Relaxed crystal structures

K3MnInCl6 (R-3m), relaxed in r2SCAN+U+rVV10:
{"group": "R-3m", "cell": {"a": 12.374, "c": 7.743}, "sites": [["K", "9d", 0.5, 0, 0.5], ["Mn", "3a", 0, 0, 0], ["In", "3b", 0, 0, 0.5], ["Cl", "18h", 0.0978, 0.9022, 0.1902]]}

K2MnCl3 (C2/m), relaxed in r2SCAN+U+rVV10:
{"group": "C2/m", "cell": {"a": 6.702, "b": 12.38, "c": 9.106, "beta": 106.99}, "sites": [["K", "4g", 0, 0.3375, 0], ["K", "4h", 0, 0.171, 0.5], ["Mn", "4i", 0.0619, 0, 0.1531], ["Cl", "4i", 0.7692, 0, 0.2673], ["Cl", "8j", 0.2546, 0.1658, 0.2632]]}

MnInCl3 (Pm-3m), relaxed in r2SCAN+U+rVV10:
{"group": "Pm-3m", "cell": {"a": 4.989}, "sites": [["In", "1b", 0.5, 0.5, 0.5], ["Mn", "1a", 0, 0, 0], ["Cl", "3d", 0.5, 0, 0]]}

K2MnCl5 (P4/mmm), relaxed in r2SCANh:
{"group": "P4/mmm", "cell": {"a": 6.817, "c": 4.965}, "sites": [["K", "2e", 0, 0.5, 0.5], ["Mn", "1a", 0, 0, 0], ["Cl", "1b", 0, 0, 0.5], ["Cl", "4j", 0.2395, 0.2395, 0]]}

KMnCl3 (P63/mmc), relaxed in r2SCAN+U+rVV10:
{"group": "P6_3/mmc", "cell": {"a": 6.928, "c": 6.095}, "sites": [["K", "2d", "1/3", "2/3", 0.75], ["Mn", "2a", 0, 0, 0], ["Cl", "6h", 0.1671, 0.3342, 0.25]]}
